Relaxed structures: Fm-3m Pt(111) on I-42d AgGaTe2(101)

13 cells of Pt(111) on 2 of AgGaTe2(101), with [1-32] along [11-1]; the film is strained by +2.7% and −3.9% in the plane and +0.9% along its normal. The learned potential PET-MAD placed the film on the substrate, for up to three pairs of terminations. DFT then relaxed up to 6 Å on each side of the interface, with the rest of the substrate held and the rest of the film rigid, and the same atoms of each slab alone.

The interface (Ag16Ga16Pt78Te32), relaxed in r2SCAN+rVV10:
142
Lattice="-3.1598 6.8112 0 -9.4794 -6.8112 0 0 0 48" pbc="T T F"
Te -5.369 -2.787 6.971
Te -2.209 4.024 6.971
Ag -9.644 -4.25 7.695
Ag -6.484 2.561 7.695
Ag -9.834 -1.406 8.401
Ag -3.514 -1.406 8.401
Te -10.905 1.196 8.883
Te -4.585 1.196 8.883
Ga -6.234 -3.451 9.332
Ga -3.075 3.361 9.332
Te -7.75 -1.418 10.147
Te -4.59 5.393 10.147
Ga -9.465 -6.113 10.825
Ga -6.306 0.698 10.825
Te -7.892 2.707 11.413
Te -1.572 2.707 11.413
Ag -9.479 -1.984 12.23
Ag -3.16 -1.984 12.23
Te -11.171 0.085 12.93
Te -4.852 0.085 12.93
Ag -9.479 2.154 13.629
Ag -3.16 2.154 13.629
Te -7.899 -2.535 14.428
Te -4.74 4.276 14.428
Ga -6.32 -0.518 15.029
Ga -3.16 6.293 15.029
Te -7.788 1.551 15.729
Te -1.468 1.551 15.729
Ga -9.479 -3.191 16.429
Ga -6.32 3.62 16.429
Te -11.059 -1.174 17.029
Te -4.74 -1.173 17.029
Ag -9.479 0.948 17.828
Ag -3.16 0.948 17.828
Te -8.011 -3.794 18.528
Te -4.852 3.017 18.528
Ag -6.32 -1.725 19.228
Ag -3.16 5.086 19.228
Te -7.899 0.396 20.027
Te -1.58 0.396 20.027
Ga -9.479 -4.398 20.627
Ga -6.32 2.414 20.627
Te -10.947 -2.328 21.327
Te -4.628 -2.328 21.327
Ga -9.479 -0.259 22.027
Ga -3.16 -0.259 22.027
Te -7.899 -5.053 22.628
Te -4.74 1.758 22.628
Ag -3.432 4.184 23.297
Ag -6.323 -2.913 23.429
Te -8 -0.817 24.108
Te -2.192 -0.975 24.295
Ag -9.638 -6.014 24.509
Ag -6.091 1.093 24.952
Te -1.606 3.138 25.254
Te -7.848 3.119 25.609
Ga -9.751 -1.528 25.956
Te -11.162 0.479 26.86
Te -4.691 0.634 27.52
Te -4.21 5.042 27.503
Te -7.795 -2.367 27.581
Ga -3.709 -2.546 27.716
Ga -9.004 1.923 27.667
Ga -1.839 2.739 27.769
Pt -11.358 0.103 29.47
Pt -3.317 1.71 29.497
Pt -2.599 4.344 29.511
Pt -7.448 -4.125 29.606
Pt -9.459 -1.998 29.59
Pt -4.093 -0.963 29.554
Pt -1.448 -0.377 29.642
Pt -6.112 1.189 29.603
Pt -7.976 3.213 29.643
Pt -5.247 3.725 29.617
Pt -10.046 -4.658 29.69
Pt -6.738 -1.41 29.738
Pt -8.697 0.573 29.656
Pt -10.939 -1.442 31.833
Pt -9.709 -6.176 31.924
Pt -3.652 -2.451 31.904
Pt -5.598 -0.383 31.949
Pt -2.916 0.145 31.914
Pt -10.225 1.201 31.914
Pt -7.51 1.699 31.942
Pt -4.862 2.241 31.91
Pt -2.208 2.747 31.864
Pt -4.128 4.85 31.933
Pt -8.991 -3.53 31.957
Pt -6.312 -3.011 31.978
Pt -8.284 -0.911 31.975
Pt -8.577 -5.065 34.198
Pt -10.542 -2.956 34.164
Pt -7.854 -2.449 34.224
Pt -5.161 -1.914 34.206
Pt -2.493 -1.377 34.197
Pt -9.803 -0.351 34.169
Pt -7.115 0.181 34.214
Pt -4.44 0.711 34.178
Pt -1.765 1.235 34.18
Pt -9.059 2.264 34.196
Pt -6.382 2.814 34.184
Pt -3.711 3.32 34.179
Pt -2.977 5.938 34.185
Pt -10.116 -4.506 36.445
Pt -7.443 -3.982 36.445
Pt -9.387 -1.886 36.445
Pt -6.713 -1.362 36.445
Pt -4.04 -0.838 36.445
Pt -1.366 -0.314 36.445
Pt -11.332 0.21 36.445
Pt -8.658 0.734 36.445
Pt -5.984 1.258 36.445
Pt -3.311 1.782 36.445
Pt -7.929 3.353 36.445
Pt -5.255 3.877 36.445
Pt -2.581 4.401 36.445
Pt -9.672 -6.04 38.709
Pt -8.943 -3.42 38.709
Pt -6.269 -2.896 38.709
Pt -3.595 -2.372 38.709
Pt -10.887 -1.324 38.709
Pt -8.213 -0.8 38.709
Pt -5.54 -0.276 38.709
Pt -2.866 0.248 38.709
Pt -10.158 1.295 38.709
Pt -7.484 1.819 38.709
Pt -4.811 2.343 38.709
Pt -2.137 2.867 38.709
Pt -4.081 4.963 38.709
Pt -8.495 -4.949 41.009
Pt -10.44 -2.853 41.009
Pt -7.766 -2.329 41.009
Pt -5.092 -1.805 41.009
Pt -2.418 -1.282 41.009
Pt -9.71 -0.234 41.009
Pt -7.037 0.29 41.009
Pt -4.363 0.814 41.009
Pt -1.689 1.338 41.009
Pt -8.981 2.386 41.009
Pt -6.307 2.91 41.009
Pt -3.634 3.434 41.009
Pt -2.905 6.054 41.009

The strained slab of Fm-3m Pt(111) alone (Pt78), relaxed in r2SCAN+rVV10:
78
Lattice="-3.1598 6.8112 0 -9.4794 -6.8112 0 0 0 25.6" pbc="T T F"
Pt -10.188 -4.601 7.161
Pt -7.515 -4.077 7.161
Pt -9.46 -1.981 7.161
Pt -6.786 -1.457 7.16
Pt -4.112 -0.933 7.161
Pt -1.438 -0.409 7.16
Pt -11.404 0.114 7.16
Pt -8.729 0.638 7.161
Pt -6.056 1.162 7.161
Pt -3.382 1.686 7.161
Pt -8.002 3.258 7.161
Pt -5.328 3.782 7.161
Pt -2.654 4.306 7.161
Pt -9.731 -6.137 9.442
Pt -9.002 -3.517 9.442
Pt -6.328 -2.993 9.442
Pt -3.655 -2.469 9.442
Pt -10.946 -1.421 9.442
Pt -8.273 -0.897 9.442
Pt -5.599 -0.373 9.442
Pt -2.925 0.15 9.442
Pt -10.217 1.198 9.441
Pt -7.543 1.722 9.441
Pt -4.87 2.246 9.442
Pt -2.196 2.77 9.442
Pt -4.141 4.866 9.442
Pt -8.559 -5.068 11.687
Pt -10.504 -2.972 11.687
Pt -7.83 -2.448 11.687
Pt -5.156 -1.924 11.687
Pt -2.483 -1.4 11.687
Pt -9.775 -0.352 11.687
Pt -7.101 0.172 11.687
Pt -4.427 0.696 11.687
Pt -1.753 1.22 11.687
Pt -9.045 2.267 11.687
Pt -6.372 2.791 11.687
Pt -3.698 3.315 11.687
Pt -2.969 5.935 11.687
Pt -10.055 -4.515 13.932
Pt -7.382 -3.991 13.932
Pt -9.326 -1.895 13.932
Pt -6.653 -1.371 13.932
Pt -3.979 -0.848 13.932
Pt -1.305 -0.324 13.932
Pt -11.271 0.2 13.932
Pt -8.597 0.724 13.932
Pt -5.923 1.248 13.932
Pt -3.25 1.772 13.932
Pt -7.868 3.344 13.932
Pt -5.194 3.868 13.932
Pt -2.521 4.392 13.932
Pt -9.611 -6.049 16.196
Pt -8.882 -3.43 16.196
Pt -6.208 -2.906 16.196
Pt -3.534 -2.382 16.196
Pt -10.826 -1.334 16.196
Pt -8.152 -0.81 16.196
Pt -5.479 -0.286 16.196
Pt -2.805 0.238 16.196
Pt -10.097 1.286 16.196
Pt -7.423 1.81 16.196
Pt -4.75 2.334 16.196
Pt -2.076 2.858 16.196
Pt -4.02 4.954 16.196
Pt -8.434 -4.959 18.496
Pt -10.379 -2.863 18.496
Pt -7.705 -2.339 18.496
Pt -5.031 -1.815 18.496
Pt -2.357 -1.291 18.496
Pt -9.649 -0.243 18.496
Pt -6.976 0.281 18.496
Pt -4.302 0.805 18.496
Pt -1.628 1.329 18.496
Pt -8.92 2.377 18.496
Pt -6.247 2.901 18.496
Pt -3.573 3.424 18.496
Pt -2.844 6.044 18.496

The interface (Ag16Ga16Pt78Te32), relaxed in r2SCAN+rVV10:
142
Lattice="-3.1598 6.8112 0 -9.4794 -6.8112 0 0 0 48" pbc="T T F"
Te -7.819 -5.548 6.87
Te -4.66 1.263 6.87
Te -7.886 -1.323 7.811
Te -4.727 5.488 7.811
Ga -6.712 -3.6 8.081
Ga -3.552 3.211 8.081
Ga -9.507 -6.21 8.739
Ga -6.348 0.601 8.739
Te -7.775 2.736 9.502
Te -1.456 2.736 9.502
Ag -9.338 -1.855 10.118
Ag -3.018 -1.855 10.118
Te -11.207 0.058 10.878
Te -4.888 0.058 10.878
Ag -9.51 2.126 11.582
Ag -3.191 2.126 11.582
Te -7.899 -2.535 12.397
Te -4.74 4.276 12.397
Ga -6.32 -0.518 12.997
Ga -3.16 6.293 12.997
Te -7.788 1.551 13.697
Te -1.468 1.551 13.697
Ga -9.479 -3.191 14.397
Ga -6.32 3.62 14.397
Te -11.059 -1.174 14.998
Te -4.74 -1.173 14.998
Ag -9.479 0.948 15.797
Ag -3.16 0.948 15.797
Te -8.011 -3.794 16.496
Te -4.852 3.017 16.496
Ag -6.32 -1.725 17.196
Ag -3.16 5.086 17.196
Te -7.899 0.396 17.995
Te -1.58 0.396 17.995
Ga -9.479 -4.398 18.596
Ga -6.32 2.414 18.596
Te -10.947 -2.328 19.296
Te -4.628 -2.328 19.296
Ga -9.479 -0.259 19.995
Ga -3.16 -0.259 19.995
Te -7.899 -5.053 20.596
Te -4.74 1.758 20.596
Ag -6.32 -2.932 21.395
Ag -3.16 3.88 21.395
Te -8.011 -0.863 22.095
Te -1.692 -0.862 22.095
Ag -9.479 -5.604 22.795
Ag -6.32 1.207 22.795
Te -10.991 -3.44 23.55
Te -7.973 3.277 23.627
Ga -3.216 -1.515 24.111
Ga -9.461 -1.375 24.244
Te -4.659 0.55 24.92
Te -11.04 0.619 25.041
Ga -3.135 2.644 25.487
Ga -6.448 -4.062 25.696
Te -4.554 4.795 25.935
Te -7.873 -1.909 26.275
Ag -12.15 -0.428 27.421
Ag -5.595 -0.044 27.44
Ag -10.257 -2.538 27.479
Ag -3.525 -1.975 27.525
Te -7.765 2.121 27.561
Te -1.85 1.594 27.663
Pt -10.046 -4.204 29.749
Pt -4.793 -3.107 29.696
Pt -1.298 -0.095 29.734
Pt -8.643 1.027 29.721
Pt -5.961 1.573 29.746
Pt -3.353 2.14 29.696
Pt -2.526 4.723 29.699
Pt -7.437 -3.648 29.756
Pt -9.339 -1.547 29.825
Pt -6.709 -1.058 29.756
Pt -4.017 -0.495 29.776
Pt -11.262 0.546 29.801
Pt -5.21 4.168 29.784
Pt -8.927 -3.11 32.05
Pt -6.248 -2.574 32.04
Pt -3.578 -2.056 32.032
Pt -2.839 0.559 32.03
Pt -7.452 2.155 32.049
Pt -4.765 2.65 32.031
Pt -2.122 3.196 32.026
Pt -9.66 -5.719 32.062
Pt -10.877 -1.004 32.077
Pt -8.201 -0.459 32.063
Pt -5.529 0.05 32.053
Pt -10.135 1.613 32.054
Pt -4.056 5.285 32.053
Pt -8.505 -4.634 34.307
Pt -5.826 -4.112 34.299
Pt -10.447 -2.547 34.305
Pt -7.77 -2.024 34.306
Pt -5.096 -1.498 34.29
Pt -2.433 -0.967 34.311
Pt -12.4 -0.442 34.308
Pt -9.72 0.081 34.317
Pt -7.048 0.6 34.307
Pt -4.375 1.128 34.293
Pt -1.707 1.652 34.298
Pt -6.311 3.222 34.306
Pt -3.64 3.748 34.298
Pt -10.038 -4.092 36.555
Pt -7.364 -3.568 36.555
Pt -4.691 -3.044 36.555
Pt -9.309 -1.472 36.555
Pt -6.635 -0.948 36.555
Pt -3.962 -0.424 36.555
Pt -1.288 0.1 36.555
Pt -11.253 0.624 36.555
Pt -8.58 1.148 36.555
Pt -5.906 1.671 36.555
Pt -3.232 2.196 36.555
Pt -5.177 4.291 36.555
Pt -2.503 4.815 36.555
Pt -9.594 -5.626 38.819
Pt -8.864 -3.006 38.819
Pt -6.191 -2.482 38.819
Pt -3.517 -1.958 38.819
Pt -10.809 -0.91 38.819
Pt -8.135 -0.387 38.819
Pt -5.461 0.137 38.819
Pt -2.788 0.661 38.819
Pt -10.08 1.709 38.819
Pt -7.406 2.233 38.819
Pt -4.732 2.757 38.819
Pt -2.059 3.281 38.819
Pt -4.003 5.377 38.819
Pt -8.417 -4.535 41.119
Pt -5.743 -4.011 41.119
Pt -10.361 -2.439 41.119
Pt -7.688 -1.916 41.119
Pt -5.014 -1.392 41.119
Pt -2.34 -0.868 41.119
Pt -12.306 -0.344 41.119
Pt -9.632 0.18 41.119
Pt -6.958 0.704 41.119
Pt -4.285 1.228 41.119
Pt -1.611 1.752 41.119
Pt -6.229 3.324 41.119
Pt -3.555 3.848 41.119
